Relaxed structures: Pmc21 AlInN2(010) [wurtzite (10-10)] on F-43m GaP(100)

5 cells of AlInN2(010) on 6 of GaP(100), with [001] along [001]; the film is strained by +1.2% and −0.8% in the plane and +0.0% along its normal. The learned potential PET-MAD placed the film on the substrate, for up to three pairs of terminations. DFT then relaxed up to 6 Å on each side of the interface, with the rest of the substrate held and the rest of the film rigid, and the same atoms of each slab alone.

The interface (40 Al, 42 Ga, 40 In, 80 N and 42 P atoms), relaxed in r2SCAN+rVV10:
244
Lattice="3.8427 3.8427 0 -11.5282 11.5282 0 0 0 53.76" pbc="T T F"
Ga 1.922 1.923 6.899
Ga -1.921 5.766 6.899
Ga -5.764 9.608 6.899
P -1.916 3.591 7.03
P 1.925 4.096 7.03
P -5.759 7.434 7.03
P -1.918 7.939 7.03
P -9.601 11.277 7.03
P -5.761 11.782 7.03
Ga -3.838 3.842 8.477
Ga 0.003 3.841 8.477
Ga -7.681 7.685 8.477
Ga -3.84 7.684 8.477
Ga -11.523 11.527 8.477
Ga -7.683 11.527 8.477
P 0.007 1.92 9.862
P -3.836 5.762 9.862
P -0.002 5.763 9.86
P -7.679 9.605 9.862
P -3.845 9.605 9.86
P -7.687 13.448 9.86
Ga -1.92 1.922 11.209
Ga -5.763 5.765 11.209
Ga -1.917 5.763 11.216
Ga -9.605 9.607 11.209
Ga -5.759 9.606 11.216
Ga -9.602 13.449 11.216
P -1.921 3.843 12.57
P 1.921 3.843 12.57
P -5.764 7.685 12.57
P -1.921 7.685 12.57
P -9.607 11.528 12.57
P -5.764 11.528 12.57
Ga 0 0 13.928
Ga -3.843 3.843 13.928
Ga 0 3.843 13.928
Ga -7.685 7.685 13.928
Ga -3.843 7.685 13.928
Ga -7.685 11.528 13.928
P 0 1.921 15.287
P -3.843 5.764 15.287
P 0 5.764 15.287
P -7.685 9.607 15.287
P -3.843 9.607 15.287
P -7.685 13.45 15.287
Ga -1.921 1.921 16.645
Ga 1.921 1.921 16.645
Ga -5.764 5.764 16.645
Ga -1.921 5.764 16.645
Ga -9.607 9.607 16.645
Ga -5.764 9.607 16.645
P -1.921 3.843 18.004
P 1.921 3.843 18.004
P -5.764 7.685 18.004
P -1.921 7.685 18.004
P -9.607 11.528 18.004
P -5.764 11.528 18.004
Ga -3.847 7.685 19.35
Ga -7.68 11.537 19.346
Ga -0.007 0.011 19.382
Ga 0.009 3.844 19.352
Ga -0.003 7.682 19.359
Ga -3.846 11.524 19.382
P 0.046 1.952 20.741
P -3.805 5.771 20.698
P -0.038 5.753 20.704
P -7.642 9.637 20.722
P -3.904 9.58 20.736
P -7.731 13.433 20.726
Ga -1.938 1.992 21.987
Ga -1.914 9.563 21.961
Ga -9.606 9.651 21.971
Ga -1.925 5.741 22.145
Ga -5.791 9.627 22.212
Ga -9.598 13.418 22.206
P 2.126 3.993 23.415
P -1.776 7.741 23.424
P -5.644 11.709 23.429
P -2.121 3.781 23.52
P -5.995 7.493 23.476
P -9.711 11.379 23.528
Ga -3.896 7.798 24.243
Ga 0.025 3.763 24.264
Ga -7.656 11.582 24.578
In -0.245 7.517 25.78
In -7.075 14.501 25.8
In -2.468 9.95 25.9
In -4.886 12.128 25.922
In 2.088 5.185 25.98
N -4.01 8.388 26.041
N -8.497 12.868 26.016
N 0.482 3.662 26.102
N -1.719 6.006 26.111
N -6.546 10.647 26.085
Al 1.395 2.116 26.815
Al -5.661 9.131 26.827
Al -1.053 4.489 26.933
Al -3.202 6.767 26.905
N 0.034 0.803 26.995
N -2.365 3.1 27.002
N -4.598 5.457 26.969
N -6.973 7.774 27.018
N -9.275 10.039 27.059
Al -7.931 11.377 27.1
N 1.922 2.73 28.528
N -5.035 9.674 28.537
N -0.409 5.025 28.63
N -2.714 7.379 28.614
Al 3.254 4.065 28.706
Al 0.909 6.375 28.717
Al -1.365 8.701 28.691
Al -3.695 10.999 28.719
N -7.332 11.966 28.731
Al -6.007 13.297 28.755
N -1.38 1.748 29.577
N -3.69 4.078 29.584
N -6 6.387 29.578
N -8.306 8.677 29.603
N -10.609 10.996 29.606
In 0.177 3.288 29.66
In -2.146 5.627 29.683
In -4.459 7.941 29.66
In -6.743 10.191 29.705
In -9.097 12.557 29.712
In 2.082 5.236 31.696
In -0.224 7.542 31.696
In -2.529 9.847 31.696
In -4.835 12.153 31.696
In -7.141 14.459 31.696
N 0.537 3.683 31.774
N -1.769 5.989 31.774
N -4.075 8.294 31.774
N -6.38 10.6 31.774
N -8.686 12.905 31.774
Al 1.314 2.158 32.643
Al -0.992 4.463 32.643
Al -3.297 6.769 32.643
Al -5.603 9.075 32.643
Al -7.909 11.38 32.643
N -0.026 0.827 32.797
N -2.332 3.132 32.797
N -4.637 5.438 32.797
N -6.943 7.744 32.797
N -9.249 10.049 32.797
N 1.897 2.748 34.334
N -0.408 5.053 34.334
N -2.714 7.359 34.334
N -5.019 9.665 34.334
N -7.325 11.97 34.334
Al 3.236 4.079 34.488
Al 0.93 6.385 34.488
Al -1.376 8.69 34.488
Al -3.681 10.996 34.488
Al -5.987 13.302 34.488
N -1.384 1.762 35.358
In 0.162 3.313 35.435
N -3.69 4.067 35.358
In -2.143 5.619 35.435
N -5.996 6.373 35.358
In -4.449 7.924 35.435
N -8.301 8.679 35.358
In -6.755 10.23 35.435
N -10.607 10.984 35.358
In -9.06 12.535 35.435
N 0.537 3.683 37.536
In 2.082 5.236 37.458
N -1.769 5.989 37.536
In -0.224 7.542 37.458
N -4.075 8.294 37.536
In -2.529 9.847 37.458
N -6.38 10.6 37.536
In -4.835 12.153 37.458
N -8.686 12.905 37.536
In -7.141 14.459 37.458
Al 1.314 2.158 38.406
Al -0.992 4.463 38.406
Al -3.297 6.769 38.406
Al -5.603 9.075 38.406
Al -7.909 11.38 38.406
N -0.026 0.827 38.559
N -2.332 3.132 38.559
N -4.637 5.438 38.559
N -6.943 7.744 38.559
N -9.249 10.049 38.559
N 1.897 2.748 40.096
N -0.408 5.053 40.096
N -2.714 7.359 40.096
N -5.019 9.665 40.096
N -7.325 11.97 40.096
Al 3.236 4.079 40.251
Al 0.93 6.385 40.251
Al -1.376 8.69 40.251
Al -3.681 10.996 40.251
Al -5.987 13.302 40.251
N -1.384 1.762 41.12
N -3.69 4.067 41.12
N -5.996 6.373 41.12
N -8.301 8.679 41.12
N -10.607 10.984 41.12
In 0.162 3.313 41.198
In -2.143 5.619 41.198
In -4.449 7.924 41.198
In -6.755 10.23 41.198
In -9.06 12.535 41.198
In 2.097 5.245 43.225
In -0.208 7.551 43.225
In -2.514 9.856 43.225
In -4.82 12.162 43.225
In -7.125 14.467 43.225
N 0.546 3.693 43.284
N -1.759 5.998 43.284
N -4.065 8.304 43.284
N -6.371 10.61 43.284
N -8.676 12.915 43.284
Al 1.312 2.152 44.105
Al -0.994 4.458 44.105
Al -3.299 6.764 44.105
Al -5.605 9.069 44.105
Al -7.911 11.375 44.105
N -0.019 0.824 44.323
N -2.324 3.129 44.323
N -4.63 5.435 44.323
N -6.936 7.741 44.323
N -9.241 10.046 44.323
N 1.897 2.735 45.843
N -0.408 5.041 45.843
N -2.714 7.346 45.843
N -5.02 9.652 45.843
N -7.325 11.958 45.843
Al 3.232 4.072 46.086
Al 0.926 6.377 46.086
Al -1.379 8.683 46.086
Al -3.685 10.989 46.086
Al -5.991 13.294 46.086
In 0.025 3.166 46.699
In -2.281 5.472 46.699
In -4.586 7.777 46.699
In -6.892 10.083 46.699
In -9.198 12.389 46.699
N -1.415 1.731 46.871
N -3.721 4.037 46.871
N -6.027 6.342 46.871
N -8.332 8.648 46.871
N -10.638 10.953 46.871

The strained slab of Pmc21 AlInN2(010) [wurtzite (10-10)] alone (40 Al, 40 In and 80 N atoms), relaxed in r2SCAN+rVV10:
160
Lattice="3.8427 3.8427 0 -11.5282 11.5282 0 0 0 34.56" pbc="T T F"
N 0.506 3.664 6.858
N -1.8 5.97 6.858
N -4.105 8.276 6.858
N -6.411 10.581 6.858
N -8.717 12.887 6.858
In 1.95 5.108 7.001
In -0.356 7.414 7.001
In -2.661 9.719 7.001
In -4.967 12.025 7.001
In -7.273 14.331 7.001
Al 1.31 2.163 7.631
Al -0.996 4.469 7.631
Al -3.301 6.774 7.631
Al -5.607 9.08 7.631
Al -7.913 11.386 7.631
N -0.026 0.826 7.877
N -2.332 3.132 7.877
N -4.638 5.438 7.877
N -6.943 7.743 7.877
N -9.249 10.049 7.877
N 1.9 2.753 9.403
N -0.406 5.059 9.403
N -2.711 7.364 9.403
N -5.017 9.67 9.403
N -7.323 11.975 9.403
Al 3.228 4.082 9.608
Al 0.923 6.387 9.608
Al -1.383 8.693 9.608
Al -3.689 10.998 9.608
Al -5.994 13.304 9.608
N -1.379 1.78 10.437
N -3.685 4.085 10.437
N -5.991 6.391 10.437
N -8.296 8.697 10.437
N -10.602 11.002 10.437
In 0.172 3.33 10.492
In -2.134 5.636 10.492
In -4.44 7.941 10.492
In -6.745 10.247 10.492
In -9.051 12.553 10.492
In 2.08 5.244 12.529
In -0.226 7.549 12.529
In -2.531 9.855 12.529
In -4.837 12.161 12.529
In -7.142 14.466 12.529
N 0.535 3.691 12.607
N -1.771 5.996 12.607
N -4.077 8.302 12.607
N -6.382 10.607 12.607
N -8.688 12.913 12.607
Al 1.312 2.165 13.477
Al -0.994 4.471 13.477
Al -3.299 6.777 13.477
Al -5.605 9.082 13.477
Al -7.911 11.388 13.477
N -0.028 0.834 13.631
N -2.334 3.14 13.631
N -4.639 5.446 13.631
N -6.945 7.751 13.631
N -9.251 10.057 13.631
N 1.896 2.755 15.167
N -0.41 5.061 15.167
N -2.716 7.367 15.167
N -5.021 9.672 15.167
N -7.327 11.978 15.167
Al 3.234 4.087 15.322
Al 0.928 6.392 15.322
Al -1.377 8.698 15.322
Al -3.683 11.004 15.322
Al -5.989 13.309 15.322
N -1.386 1.769 16.191
N -3.692 4.075 16.191
N -5.998 6.381 16.191
N -8.303 8.686 16.191
N -10.609 10.992 16.191
In 0.16 3.32 16.269
In -2.145 5.626 16.269
In -4.451 7.932 16.269
In -6.756 10.237 16.269
In -9.062 12.543 16.269
In 2.08 5.244 18.292
In -0.226 7.549 18.292
In -2.531 9.855 18.292
In -4.837 12.161 18.292
In -7.142 14.466 18.292
N 0.535 3.691 18.37
N -1.771 5.996 18.37
N -4.077 8.302 18.37
N -6.382 10.607 18.37
N -8.688 12.913 18.37
Al 1.312 2.165 19.239
Al -0.994 4.471 19.239
Al -3.299 6.777 19.239
Al -5.605 9.082 19.239
Al -7.911 11.388 19.239
N -0.028 0.834 19.393
N -2.334 3.14 19.393
N -4.639 5.446 19.393
N -6.945 7.751 19.393
N -9.251 10.057 19.393
N 1.896 2.755 20.93
N -0.41 5.061 20.93
N -2.716 7.367 20.93
N -5.021 9.672 20.93
N -7.327 11.978 20.93
Al 3.234 4.087 21.084
Al 0.928 6.392 21.084
Al -1.377 8.698 21.084
Al -3.683 11.004 21.084
Al -5.989 13.309 21.084
N -1.386 1.769 21.954
In 0.16 3.32 22.032
N -3.692 4.075 21.954
In -2.145 5.626 22.032
N -5.998 6.381 21.954
In -4.451 7.932 22.032
N -8.303 8.686 21.954
In -6.756 10.237 22.032
N -10.609 10.992 21.954
In -9.062 12.543 22.032
N 0.544 3.7 24.118
In 2.095 5.253 24.058
N -1.761 6.006 24.118
In -0.21 7.558 24.058
N -4.067 8.312 24.118
In -2.516 9.864 24.058
N -6.372 10.617 24.118
In -4.822 12.169 24.058
N -8.678 12.923 24.118
In -7.127 14.475 24.058
Al 1.31 2.16 24.939
Al -0.996 4.466 24.939
Al -3.301 6.771 24.939
Al -5.607 9.077 24.939
Al -7.912 11.383 24.939
N -0.021 0.831 25.157
N -2.326 3.137 25.157
N -4.632 5.442 25.157
N -6.938 7.748 25.157
N -9.243 10.054 25.157
N 1.895 2.743 26.676
N -0.41 5.048 26.676
N -2.716 7.354 26.676
N -5.021 9.66 26.676
N -7.327 11.965 26.676
Al 3.23 4.079 26.919
Al 0.924 6.385 26.919
Al -1.381 8.691 26.919
Al -3.687 10.996 26.919
Al -5.992 13.302 26.919
In 0.023 3.174 27.533
In -2.283 5.479 27.533
In -4.588 7.785 27.533
In -6.894 10.091 27.533
In -9.2 12.396 27.533
N -1.417 1.738 27.705
N -3.723 4.044 27.705
N -6.029 6.35 27.705
N -8.334 8.655 27.705
N -10.64 10.961 27.705

The interface (40 Al, 42 Ga, 40 In, 80 N and 42 P atoms), relaxed in r2SCAN+rVV10:
244
Lattice="3.8427 3.8427 0 -11.5282 11.5282 0 0 0 56" pbc="T T F"
P -1.919 3.831 7.313
P -5.761 7.674 7.313
P -9.604 11.517 7.313
Ga -3.376 3.841 9.006
Ga -0.467 3.842 9.011
Ga -7.219 7.684 9.006
Ga -4.31 7.685 9.011
Ga -11.062 11.527 9.006
Ga -8.153 11.527 9.011
P 0.002 1.92 10.288
P -3.841 5.763 10.288
P 0 5.765 10.288
P -7.683 9.605 10.288
P -3.843 9.608 10.288
P -7.686 13.45 10.288
Ga 1.923 1.947 11.668
Ga 1.922 5.737 11.667
Ga -1.92 5.79 11.668
Ga -5.763 9.632 11.668
Ga -1.92 9.58 11.667
Ga -5.763 13.422 11.667
P -1.922 3.842 13.011
P 1.921 3.842 13.038
P -5.765 7.684 13.011
P -1.922 7.685 13.038
P -9.608 11.527 13.011
P -5.765 11.527 13.038
Ga 0 0 14.377
Ga -3.843 3.843 14.377
Ga 0 3.843 14.377
Ga -7.685 7.685 14.377
Ga -3.843 7.685 14.377
Ga -7.685 11.528 14.377
P 0 1.921 15.736
P -3.843 5.764 15.736
P 0 5.764 15.736
P -7.685 9.607 15.736
P -3.843 9.607 15.736
P -7.685 13.45 15.736
Ga -1.921 1.921 17.094
Ga 1.921 1.921 17.094
Ga -5.764 5.764 17.094
Ga -1.921 5.764 17.094
Ga -9.607 9.607 17.094
Ga -5.764 9.607 17.094
P -1.921 3.843 18.453
P 1.921 3.843 18.453
P -5.764 7.685 18.453
P -1.921 7.685 18.453
P -9.607 11.528 18.453
P -5.764 11.528 18.453
Ga 0 0 19.811
Ga -3.843 3.843 19.811
Ga 0 3.843 19.811
Ga -7.685 7.685 19.811
Ga -3.843 7.685 19.811
Ga -7.685 11.528 19.811
P -0.082 1.924 21.124
P -7.626 9.609 21.123
P -3.81 5.762 21.226
P 0.022 5.768 21.202
P -3.826 9.605 21.184
P -7.76 13.442 21.167
Ga -5.735 13.377 22.375
Ga 1.767 2.006 22.509
Ga -5.745 9.721 22.546
Ga -1.866 5.748 22.602
Ga 1.935 5.663 22.606
Ga -5.756 5.768 22.561
P -9.745 11.472 23.594
P -1.798 3.761 23.927
P -5.877 7.781 23.85
P -5.717 11.625 23.93
P -1.805 7.702 24.026
P 1.757 3.814 24.081
Ga -3.928 7.428 24.937
Ga -7.891 12.03 24.904
Ga -7.692 14.669 25.009
Ga 0.257 7.36 25.356
Ga -7.609 7.932 25.493
Ga -0.317 3.366 25.748
P 1.013 1.408 26.212
P -3.893 5.673 26.401
P -8.2 10.214 26.358
In 0.741 5.734 27.533
N -0.708 4.019 27.642
In -3.879 10.231 27.649
In 3.146 3.374 27.689
In -6.082 12.57 27.731
N -3.078 6.301 27.824
In -1.591 7.975 27.838
N 1.516 1.733 27.853
N -5.319 8.665 27.907
N -7.618 10.905 27.884
Al -0.047 2.546 28.696
Al -2.242 4.759 28.658
Al -4.679 7.172 28.748
N 2.424 5.064 28.787
Al -6.812 9.345 28.764
Al -9.198 11.705 28.751
N 0.203 7.345 28.876
N -2.173 9.68 28.931
N -4.41 11.959 28.922
N -6.732 14.27 28.893
N -1.696 5.377 30.346
N 0.556 3.091 30.378
N -4.01 7.669 30.442
N -8.645 12.325 30.408
Al 1.88 4.446 30.511
Al -0.382 6.732 30.549
N -6.333 10.011 30.462
Al -2.725 9.048 30.591
Al -5.006 11.349 30.577
Al -7.32 13.665 30.575
N 3.405 3.671 31.409
N 1.133 5.953 31.426
N -1.173 8.244 31.432
N -5.805 12.888 31.442
In 1.129 1.357 31.502
In -1.169 3.658 31.512
In -3.45 5.927 31.493
In -5.762 8.253 31.521
In -8.081 10.563 31.514
N -3.485 10.574 31.46
In 3.057 3.273 33.526
In 0.752 5.579 33.526
In -1.554 7.884 33.526
In -3.859 10.19 33.526
In -6.165 12.495 33.526
N 1.512 1.72 33.604
N -0.793 4.025 33.604
N -3.099 6.331 33.604
N -5.405 8.637 33.604
N -7.71 10.942 33.604
Al -0.016 2.5 34.474
Al -2.322 4.806 34.474
Al -4.628 7.111 34.474
Al -6.933 9.417 34.474
Al -9.239 11.723 34.474
N 2.486 5.012 34.628
N 0.181 7.318 34.628
N -2.125 9.623 34.628
N -4.431 11.929 34.628
N -6.736 14.235 34.628
N 0.567 3.09 36.164
N -1.738 5.396 36.164
N -4.044 7.701 36.164
N -6.349 10.007 36.164
N -8.655 12.313 36.164
Al 1.906 4.422 36.319
Al -0.4 6.727 36.319
Al -2.706 9.033 36.319
Al -5.011 11.339 36.319
Al -7.317 13.644 36.319
N 3.434 3.641 37.188
N 1.128 5.947 37.188
N -1.177 8.253 37.188
N -3.483 10.558 37.188
N -5.789 12.864 37.188
In 1.138 1.35 37.266
In -1.168 3.655 37.266
In -3.473 5.961 37.266
In -5.779 8.267 37.266
In -8.085 10.572 37.266
In 3.057 3.273 39.289
In 0.752 5.579 39.289
In -1.554 7.884 39.289
In -3.859 10.19 39.289
In -6.165 12.495 39.289
N 1.512 1.72 39.367
N -0.793 4.025 39.367
N -3.099 6.331 39.367
N -5.405 8.637 39.367
N -7.71 10.942 39.367
Al -0.016 2.5 40.236
Al -2.322 4.806 40.236
Al -4.628 7.111 40.236
Al -6.933 9.417 40.236
Al -9.239 11.723 40.236
N 2.486 5.012 40.39
N 0.181 7.318 40.39
N -2.125 9.623 40.39
N -4.431 11.929 40.39
N -6.736 14.235 40.39
N 0.567 3.09 41.927
N -1.738 5.396 41.927
N -4.044 7.701 41.927
N -6.349 10.007 41.927
N -8.655 12.313 41.927
Al 1.906 4.422 42.081
Al -0.4 6.727 42.081
Al -2.706 9.033 42.081
Al -5.011 11.339 42.081
Al -7.317 13.644 42.081
In 1.138 1.35 43.029
N 3.434 3.641 42.951
In -1.168 3.655 43.029
N 1.128 5.947 42.951
In -3.473 5.961 43.029
In -5.779 8.267 43.029
N -1.177 8.253 42.951
In -8.085 10.572 43.029
N -3.483 10.558 42.951
N -5.789 12.864 42.951
N 1.522 1.73 45.115
In 3.073 3.282 45.055
N -0.784 4.035 45.115
In 0.767 5.588 45.055
N -3.089 6.341 45.115
In -1.539 7.893 45.055
N -5.395 8.646 45.115
In -3.844 10.199 45.055
N -7.701 10.952 45.115
In -6.15 12.504 45.055
Al -0.018 2.495 45.936
Al -2.324 4.801 45.936
Al -4.63 7.106 45.936
Al -6.935 9.412 45.936
Al -9.241 11.718 45.936
N 2.494 5.009 46.154
N 0.188 7.314 46.154
N -2.117 9.62 46.154
N -4.423 11.926 46.154
N -6.729 14.231 46.154
N 0.567 3.078 47.673
N -1.738 5.383 47.673
N -4.044 7.689 47.673
N -6.35 9.995 47.673
N -8.655 12.3 47.673
Al 1.902 4.414 47.916
Al -0.404 6.72 47.916
Al -2.709 9.025 47.916
Al -5.015 11.331 47.916
Al -7.321 13.637 47.916
In 1 1.203 48.53
In -1.305 3.509 48.53
In -3.611 5.814 48.53
In -5.917 8.12 48.53
In -8.222 10.426 48.53
N 3.403 3.611 48.702
N 1.097 5.916 48.702
N -1.208 8.222 48.702
N -3.514 10.527 48.702
N -5.82 12.833 48.702
